Relaxed point defects in AgAl9P4Se8 (C2)

Each is one defect in a periodic cell, named by the atoms that it adds and removes. Nearby atoms may have rearranged, and its site needn't be the most stable one. Unless it was free, the lattice is the bulk crystal's, which may come from another functional.

Al in place of one Se atom (Ag3Al28P12Se23, charge +3), relaxed in r2SCAN:
66
Lattice="0 -10.9799 0 8.2219 0 8.4506 -8.2458 -5.4899 8.4732" pbc="T T T"
Ag 0.69 -10.305 0.848
Se -1.223 -1.176 1.408
Al -0.104 -8.29 2.797
Al -0.097 -2.72 2.848
Al -2.765 -11.027 2.865
Al 2.637 -5.536 2.905
P 1.377 -1.402 4.148
P 4.063 -9.7 4.191
P -1.418 -9.618 4.231
P 1.296 -6.98 4.187
P -1.424 -4.162 4.195
P -4.15 -12.372 4.271
Al -2.643 -13.644 5.548
Al 0.003 -5.466 5.549
Al -0.013 -11.043 5.55
Al -5.393 -10.872 5.594
Al 2.753 -8.278 5.568
Al -2.83 -8.238 5.583
Al 2.683 -2.808 5.573
Al 5.501 -10.972 5.681
Se -1.168 -12.54 6.994
Se -4.307 -9.394 7.047
Se 4.222 -7.07 6.957
Se -1.353 -6.904 7.037
Se 1.261 -4.073 6.963
Se -6.889 -12.426 7.112
Se 1.293 -9.596 7.053
Se 6.831 -9.588 7.128
Se -4.159 -4.142 7.107
Se 6.778 -4.146 7.054
Se 4.106 -1.451 7.081
Se -6.867 -6.813 7.162
Ag -2.735 -10.993 8.298
Al 2.697 -11.008 8.461
Al -2.689 -5.587 8.537
Ag 2.789 -5.532 8.521
Al 8.117 -5.488 8.515
Al -5.798 -14.048 8.692
Se 1.285 -12.414 9.843
Se -6.874 -9.584 9.844
Se -4.165 -7.003 9.81
Se 6.693 -6.959 9.775
Se -4.304 -12.54 9.897
Se -1.309 -9.551 9.917
Se 4.091 -9.583 9.863
Se 1.192 -7.021 9.941
Se -1.309 -4.121 9.855
Se 4.294 -3.87 9.86
Al -0.039 -10.954 11.324
Al -5.499 -5.576 11.257
Al 5.367 -5.423 11.269
Al 2.76 -2.772 11.295
Al -2.776 -13.85 11.356
Al -2.688 -8.316 11.367
Al 2.621 -8.256 11.356
Al -0.003 -5.605 11.395
P -1.393 -12.406 12.627
P 4.078 -6.862 12.636
P -4.159 -9.645 12.665
P 1.354 -4.107 12.679
P 1.3 -9.64 12.775
P -1.44 -6.895 12.788
Al -0.166 -13.877 14.026
Al -2.826 -11.105 14.017
Al 2.6 -5.619 14.017
Al 0.011 -8.182 14.163

Al in place of one Se atom (Ag3Al28P12Se23, charge -1), loosely relaxed in r2SCAN:
66
Lattice="0 -10.9799 0 8.2219 0 8.4506 -8.2458 -5.4899 8.4732" pbc="T T T"
Al 0.001 -5.514 0.01
Ag -0.02 -0.036 0.036
Al 2.734 -10.886 2.815
Al -2.736 -11.081 2.909
Al 0.043 -8.237 2.877
Al 2.751 -5.511 2.911
Al -0.071 -2.758 2.864
P 1.407 -1.364 4.108
P -1.379 -9.588 4.221
P 4.098 -9.597 4.233
P -1.411 -4.175 4.204
P -4.157 -12.404 4.292
P 1.339 -6.846 4.3
Al -0.003 -11.045 5.521
Al 2.716 -2.707 5.545
Al -2.847 -8.252 5.559
Al 2.8 -8.183 5.611
Al 0.006 -5.416 5.63
Al -2.7 -2.754 5.585
Al -5.448 -10.99 5.698
Al 5.475 -10.877 5.665
Se 4.29 -6.929 6.943
Se 1.246 -3.899 6.947
Se -1.246 -12.456 6.957
Se 1.341 -9.61 7.049
Se 6.726 -9.418 7.036
Se -6.709 -6.966 6.992
Se -4.184 -4.093 7.035
Se -6.837 -12.443 7.144
Se -4.216 -9.48 7.05
Se -1.389 -6.885 7.06
Se 6.837 -4.086 7.068
Se 4.135 -1.4 7.093
Ag 2.357 -5.824 8.319
Al 2.763 -10.979 8.504
Ag -2.534 -10.82 8.53
Al -2.749 -5.432 8.468
Al 0.907 -7.29 9.662
Se 1.305 -12.385 9.834
Se -4.15 -6.882 9.834
Se 6.797 -6.914 9.828
Se 3.989 -4.18 9.834
Se -6.735 -14.903 9.912
Se -4.193 -12.325 9.933
Se -6.836 -9.573 9.867
Se 4.2 -9.641 9.889
Se -1.413 -4.013 9.877
Se 6.664 -1.578 9.925
Se -1.002 -9.186 9.968
Al -2.831 -13.668 11.329
Al 0.061 -10.896 11.343
Al 2.558 -8.249 11.283
Al -0.009 -5.644 11.332
Al 5.387 -5.456 11.257
Al 2.75 -2.805 11.316
Al -2.679 -8.128 11.381
P -1.344 -12.313 12.605
P 4.094 -6.904 12.579
P -4.103 -9.538 12.667
P 1.311 -4.091 12.673
P 1.406 -9.695 12.799
P -1.455 -6.817 12.861
Al 2.692 -5.56 13.947
Al -0.078 -13.738 14.04
Al -2.737 -10.993 13.992
Al 0.059 -8.212 14.051

Al in place of one Se atom (Ag3Al28P12Se23, charge -3), loosely relaxed in r2SCAN:
66
Lattice="0 -10.9799 0 8.2219 0 8.4506 -8.2458 -5.4899 8.4732" pbc="T T T"
Ag -0.053 -0.076 0.092
Al 0.238 -5.229 0.389
Al 2.48 -5.305 2.637
Al 0.152 -2.993 2.598
Al -2.728 -5.466 2.842
Al -2.731 -11.048 2.943
Al 2.669 -10.938 2.859
Al 0.025 -8.218 2.877
P 1.349 -1.407 4.134
P 4.102 -9.664 4.232
P -1.368 -9.576 4.244
P -1.369 -4.138 4.197
P 4.071 -4.128 4.195
P -4.176 -12.347 4.326
P 1.345 -6.851 4.257
Al 0.004 -11.063 5.522
Al 2.779 -8.194 5.541
Al 2.677 -2.762 5.52
Al -2.796 -8.257 5.591
Al 0.013 -5.432 5.566
Al -2.674 -2.75 5.55
Al -5.546 -10.988 5.702
Se 4.272 -7.01 6.936
Se -1.258 -12.459 6.964
Se -4.237 -9.478 7.014
Se 6.749 -9.49 6.982
Se 6.799 -4.145 7.025
Se 1.235 -3.968 6.984
Se -6.889 -12.421 7.098
Se 1.337 -9.582 7.058
Se -1.343 -6.891 7.081
Se -4.165 -4.083 7.067
Se 4.13 -1.429 7.086
Ag 2.734 -5.539 8.405
Ag -2.797 -11.065 8.542
Al 2.741 -10.978 8.456
Al -2.718 -5.454 8.462
Al -6.291 -9.018 9.356
Se 1.329 -12.392 9.831
Se -4.114 -6.85 9.846
Se 6.789 -6.93 9.841
Se -6.77 -14.953 9.931
Se 4.122 -9.572 9.884
Se -1.267 -9.46 9.925
Se -1.305 -4.07 9.879
Se 4.201 -4.011 9.923
Se -4.31 -12.515 10
Se 1.22 -6.986 9.974
Se 6.642 -1.516 10.002
Al -2.846 -13.711 11.338
Al -0.048 -10.936 11.309
Al 2.793 -2.759 11.335
Al -2.744 -8.289 11.372
Al 2.659 -8.241 11.365
Al -0.017 -5.554 11.391
P -1.369 -12.375 12.62
P 4.13 -6.872 12.63
P 1.341 -9.659 12.719
P 1.349 -4.078 12.674
P -1.433 -6.884 12.76
Al -2.78 -10.99 13.992
Al 2.716 -5.533 13.988
Al -2.757 -16.432 14.101
Al -0.051 -13.715 14.063
Al -0.032 -8.283 14.089
Se 1.456 -6.952 15.394

Al in place of one Se atom (Ag3Al28P12Se23, charge +2, atomic moments summing to 0.4 μB), relaxed in r2SCAN:
66
Lattice="0 -10.9799 0 8.2219 0 8.4506 -8.2458 -5.4899 8.4732" pbc="T T T"
Ag 0.593 -10.336 0.933
Se -1.27 -1.214 1.42
Al -0.07 -8.262 2.671
Al -2.759 -11.015 2.891
Al 2.635 -5.535 2.929
Al -0.084 -2.709 2.864
P 1.423 -1.354 4.082
P 4.062 -9.722 4.177
P -1.392 -9.57 4.19
P 1.271 -6.968 4.186
P -1.423 -4.149 4.205
P -4.155 -12.367 4.289
Al 0.001 -11.025 5.488
Al 2.748 -8.279 5.531
Al 2.678 -2.77 5.54
Al -2.662 -13.66 5.571
Al -5.417 -10.904 5.634
Al -2.813 -8.24 5.566
Al 0.008 -5.46 5.551
Al 5.496 -10.964 5.661
Se 4.21 -7.074 6.936
Se 1.263 -4.038 6.945
Se -1.166 -12.503 6.955
Se 1.298 -9.598 7.032
Se -4.293 -9.401 7.034
Se -1.338 -6.907 7.034
Se 6.788 -4.143 7.04
Se 6.82 -9.608 7.117
Se -6.877 -6.829 7.142
Se -4.178 -4.134 7.142
Se 4.11 -1.449 7.072
Se -6.872 -12.472 7.177
Ag -2.749 -11.006 8.314
Al 2.699 -11.006 8.448
Al -2.695 -5.594 8.519
Ag 2.785 -5.523 8.493
Al 8.115 -5.502 8.509
Al -5.848 -14.163 8.958
Se 1.291 -12.416 9.84
Se -4.101 -7.064 9.791
Se 6.629 -6.889 9.772
Se -4.304 -12.545 9.937
Se -6.881 -9.595 9.854
Se -1.286 -9.578 9.918
Se 4.087 -9.589 9.866
Se 1.202 -7.014 9.945
Se -1.32 -4.126 9.859
Se 4.264 -3.857 9.867
Al -5.471 -5.515 11.092
Al -0.027 -10.971 11.332
Al 5.358 -5.395 11.273
Al 2.754 -2.762 11.313
Al -2.772 -13.851 11.383
Al -2.668 -8.328 11.356
Al 2.629 -8.254 11.363
Al -0.001 -5.599 11.398
P -1.377 -12.411 12.647
P 4.08 -6.852 12.64
P -4.15 -9.637 12.67
P 1.352 -4.104 12.693
P 1.315 -9.657 12.773
P -1.434 -6.901 12.781
Al -2.823 -11.102 14.017
Al 2.609 -5.614 14.036
Al -0.149 -13.871 14.065
Al 0.025 -8.189 14.144

Al in place of one Se atom (Ag3Al28P12Se23, charge -2, atomic moments summing to 0.3 μB), loosely relaxed in r2SCAN:
66
Lattice="0 -10.9799 0 8.2219 0 8.4506 -8.2458 -5.4899 8.4732" pbc="T T T"
Ag -0.025 -0.058 0.042
Al 0.027 -2.715 2.734
Al -2.714 -5.435 2.826
Al 2.689 -10.924 2.852
Al 0.045 -8.192 2.865
Al -2.757 -10.99 2.955
P 4.112 -9.661 4.235
P -1.37 -9.537 4.247
P -1.36 -4.107 4.197
P 4.124 -4.109 4.248
P 1.365 -1.326 4.199
P -4.162 -12.347 4.321
P 1.373 -6.848 4.268
Al 2.67 -2.758 5.546
Al -0.014 -11.002 5.567
Al -2.811 -8.243 5.601
Al 2.791 -8.206 5.563
Al 0.023 -5.416 5.563
Al -2.671 -2.74 5.572
Al -5.519 -10.971 5.673
Se -1.246 -12.452 6.977
Se -4.268 -9.467 7.024
Se 6.741 -9.476 6.98
Se -6.749 -6.985 6.963
Se 4.276 -7.01 6.955
Se 6.776 -4.135 6.988
Se 1.231 -3.965 6.993
Se 1.333 -9.548 7.09
Se -1.34 -6.891 7.07
Se -4.167 -4.098 7.067
Se 4.126 -1.421 7.092
Ag 2.737 -5.53 8.419
Ag -2.791 -11.034 8.514
Al 2.74 -10.965 8.467
Al -8.108 -10.86 8.483
Al -2.752 -5.503 8.466
Al -6.585 -9.315 9.657
Se 1.33 -12.396 9.829
Se -4.181 -6.912 9.843
Se 6.827 -6.888 9.812
Se -6.772 -14.951 9.931
Se -1.274 -9.456 9.925
Se 4.121 -9.542 9.879
Se 1.217 -7.001 9.948
Se -1.316 -4.122 9.865
Se 4.217 -3.991 9.91
Se -4.249 -12.572 9.966
Se 6.596 -1.432 9.971
Al -5.509 -10.935 11.241
Al -2.804 -13.755 11.335
Al -0.039 -10.932 11.294
Al 2.799 -2.757 11.331
Al -2.737 -8.272 11.365
Al 2.66 -8.222 11.356
Al -0.004 -5.574 11.373
P -1.357 -12.381 12.604
P 4.141 -6.859 12.616
P 1.345 -9.654 12.707
P 1.357 -4.102 12.659
P -1.43 -6.871 12.756
Al -0.065 -13.76 14.018
Al -2.774 -11.04 13.989
Al 2.716 -5.548 13.994
Al -2.758 -16.432 14.106
Al -0.009 -8.259 14.061
Se 1.356 -12.474 15.491

Al in place of one P atom (Ag3Al28P11Se24, charge -2), relaxed in r2SCAN:
66
Lattice="0 -10.9799 0 8.2219 0 8.4506 -8.2458 -5.4899 8.4732" pbc="T T T"
Ag 0.004 -11.006 0.168
Al 2.7 -10.928 2.825
Al 0.118 -8.238 2.812
Al -2.715 -11.096 2.904
Al 2.793 -5.507 2.935
Al -0.059 -2.743 2.871
P 4.1 -9.65 4.241
Al -1.376 -9.539 4.231
P -1.377 -4.167 4.232
P 1.435 -1.429 4.158
P -4.187 -12.405 4.304
P 1.391 -6.819 4.273
Al -0.038 -11.096 5.553
Al -5.459 -10.931 5.637
Al -2.875 -8.245 5.647
Al 2.77 -8.225 5.589
Al 0.007 -5.458 5.624
Al 2.723 -2.769 5.568
Al -2.695 -2.741 5.59
Se 4.292 -6.991 6.938
Se -1.197 -12.624 7.041
Se 6.745 -9.492 7.029
Se -4.196 -4.067 7.05
Se 1.289 -3.995 6.985
Se -6.855 -12.381 7.098
Se 1.345 -9.593 7.08
Se -4.407 -9.421 7.102
Se -1.374 -6.839 7.143
Se 4.151 -1.424 7.094
Ag -2.742 -10.994 8.286
Al 2.732 -10.951 8.456
Al -8.232 -10.923 8.468
Ag 2.74 -5.576 8.451
Al -2.764 -5.435 8.467
Se -6.596 -14.908 9.833
Se 1.316 -12.404 9.818
Se 4.116 -9.596 9.837
Se -4.143 -6.89 9.84
Se 6.841 -6.837 9.762
Se -6.803 -9.558 9.887
Se -1.276 -9.49 9.888
Se -1.367 -4.057 9.905
Se 4.177 -3.995 9.928
Se 6.671 -1.643 9.87
Se -4.215 -12.405 9.975
Se 1.183 -6.988 9.97
Al -0.027 -10.933 11.274
Al -2.681 -8.236 11.311
Al 2.694 -8.226 11.326
Al 5.461 -5.456 11.285
Al 2.746 -2.767 11.346
Al -2.836 -13.701 11.374
Al -0.026 -5.531 11.384
P -1.348 -12.351 12.637
P 4.084 -6.822 12.635
P 1.363 -9.653 12.674
P -4.073 -9.549 12.696
P 1.298 -4.058 12.691
P -1.427 -6.857 12.753
Al -2.746 -11.017 14.002
Al 0.059 -8.211 14.013
Al 2.681 -5.506 13.972
Al -2.755 -16.42 14.113
Al -0.095 -13.729 14.08
Se 1.45 -6.919 15.405
Se -1.409 -9.539 15.487

Al in place of one Ag atom (Ag2Al28P12Se24, charge +2), loosely relaxed in r2SCAN:
66
Lattice="0 -10.9799 0 8.2219 0 8.4506 -8.2458 -5.4899 8.4732" pbc="T T T"
Al -0.01 -2.758 2.84
Al -2.777 -10.976 2.887
Al -0.009 -8.22 2.855
Al 2.771 -5.569 2.901
P 1.4 -1.376 4.14
P -1.389 -9.575 4.214
P 4.11 -9.649 4.223
P -1.373 -4.13 4.191
P -4.131 -12.338 4.281
P 1.335 -6.888 4.262
Al -0.018 -11.031 5.539
Al 5.443 -10.99 5.634
Al -5.449 -10.898 5.642
Al -2.803 -8.23 5.597
Al 2.778 -8.238 5.585
Al 0.012 -5.434 5.601
Al 2.669 -2.783 5.58
Al -2.664 -2.71 5.578
Se -1.228 -12.456 6.976
Se 1.298 -9.568 7.05
Se -4.281 -9.393 7.03
Se 4.29 -7.055 6.966
Se 1.241 -3.994 7.005
Se -6.803 -12.395 7.112
Se 6.8 -9.552 7.113
Se -6.816 -6.891 7.118
Se -1.32 -6.909 7.07
Se -4.132 -4.068 7.075
Se 6.786 -4.1 7.073
Se 4.116 -1.439 7.104
Ag 2.796 -5.52 8.447
Ag -2.807 -11.012 8.462
Al 2.685 -10.984 8.456
Al -2.709 -5.494 8.458
Se -6.831 -15.038 9.808
Se 4.099 -9.559 9.849
Se -4.137 -6.921 9.817
Se 6.782 -6.902 9.809
Se 6.798 -1.391 9.796
Se -4.31 -12.542 9.948
Se 1.301 -12.395 9.851
Se -6.814 -9.593 9.851
Se -1.267 -9.486 9.917
Se 1.207 -6.961 9.933
Se -1.329 -4.085 9.875
Se 4.257 -3.903 9.89
Al -2.804 -13.725 11.335
Al 2.778 -13.722 11.325
Al -0.038 -10.924 11.322
Al -2.694 -8.272 11.34
Al 2.634 -8.193 11.341
Al -5.473 -5.496 11.285
Al 5.42 -5.409 11.278
Al -0.003 -5.544 11.378
P 4.106 -6.85 12.639
P -1.357 -12.38 12.66
P -4.135 -9.586 12.696
P 1.347 -9.617 12.73
P 1.361 -4.084 12.708
P -1.423 -6.864 12.778
Al -2.795 -11.056 14.017
Al 2.749 -5.485 14.032
Al -0.017 -13.711 14.07
Al -0.018 -8.249 14.08
Al -0.02 -16.458 16.918
Al -0.023 -10.99 16.92
